Relaxed structures: Cm AlGa3N4(010) [wurtzite (11-20)] on P63/mmc MoSe2(0001)

1 cell of AlGa3N4(010) on 6 of MoSe2(0001), with [001] along [1-100]; the film is strained by +4.7% and −3.4% in the plane and −0.5% along its normal. The learned potential PET-MAD placed the film on the substrate, for up to three pairs of terminations. DFT then relaxed up to 6 Å on each side of the interface, with the rest of the substrate held and the rest of the film rigid, and the same atoms of each slab alone.

The strained slab of Cm AlGa3N4(010) [wurtzite (11-20)] alone (12 Al, 36 Ga and 48 N atoms), relaxed in r2SCAN+rVV10:
96
Lattice="0 5.733 0 -9.9299 0 0 0 0 30.72" pbc="T T F"
N -5.679 4.697 6.682
N -0.641 4.674 6.72
N -8.145 2.831 6.756
N -3.192 2.801 6.795
Ga -6.333 2.97 6.928
Ga -1.377 2.989 6.926
Ga -3.872 4.519 6.935
Al -8.815 4.495 6.96
Ga -8.72 1.793 8.248
Ga -6.249 5.675 8.23
Ga -1.27 5.665 8.227
N -5.634 1.794 8.276
Al -3.753 1.81 8.261
N -0.712 1.794 8.275
N -8.185 5.632 8.302
N -3.202 5.716 8.283
N -5.689 4.673 9.848
N -8.177 2.829 9.867
Ga -6.242 2.787 9.878
N -3.234 2.757 9.874
Ga -1.29 2.79 9.874
Al -8.728 4.676 9.886
Ga -3.758 4.675 9.879
N -0.685 4.665 9.854
Ga -8.725 1.812 11.43
N -5.643 1.786 11.431
Al -3.759 1.814 11.434
N -0.722 1.79 11.431
N -8.196 5.634 11.437
Ga -1.271 5.643 11.425
Ga -6.253 5.651 11.424
N -3.208 5.706 11.434
N -8.179 2.839 13.001
Ga -6.242 2.776 12.999
N -3.23 2.765 13
Ga -1.287 2.786 12.999
Al -8.723 4.685 13
N -5.691 4.658 12.999
Ga -3.76 4.681 13
N -0.678 4.652 12.999
Ga -8.725 1.814 14.573
N -5.643 1.786 14.572
Al -3.758 1.819 14.573
N -0.726 1.791 14.572
N -8.195 5.632 14.573
Ga -1.276 5.642 14.572
Ga -6.252 5.653 14.572
N -3.214 5.705 14.573
N -8.179 2.839 16.146
Ga -6.242 2.776 16.145
N -3.23 2.765 16.145
Ga -1.287 2.786 16.144
Al -8.723 4.685 16.145
N -5.691 4.658 16.145
Ga -3.76 4.681 16.145
N -0.678 4.652 16.145
Ga -8.725 1.814 17.718
N -5.643 1.786 17.717
Al -3.758 1.819 17.718
N -0.726 1.791 17.717
N -8.195 5.632 17.718
Ga -1.276 5.642 17.717
Ga -6.252 5.653 17.717
N -3.214 5.705 17.718
N -8.179 2.839 19.291
Ga -6.242 2.776 19.29
N -3.23 2.765 19.29
Ga -1.287 2.786 19.29
Al -8.723 4.685 19.29
N -5.691 4.658 19.29
Ga -3.76 4.681 19.291
N -0.678 4.652 19.29
Ga -8.725 1.807 20.837
Al -3.762 1.812 20.834
Ga -6.254 5.661 20.839
Ga -1.278 5.653 20.835
N -5.65 1.803 20.869
N -0.729 1.807 20.874
N -8.201 5.624 20.855
N -3.215 5.698 20.859
N -8.173 2.847 22.439
N -3.222 2.766 22.423
N -5.68 4.666 22.443
N -0.669 4.666 22.445
Ga -6.239 2.804 22.49
Ga -1.288 2.812 22.488
Al -8.717 4.674 22.458
Ga -3.757 4.662 22.473
Ga -6.343 0.134 23.781
Ga -1.374 0.116 23.775
Ga -8.837 1.637 23.771
Al -3.855 1.628 23.753
N -8.154 5.655 23.934
N -5.609 1.815 24.001
N -0.71 1.834 24.035
N -3.181 5.701 23.969
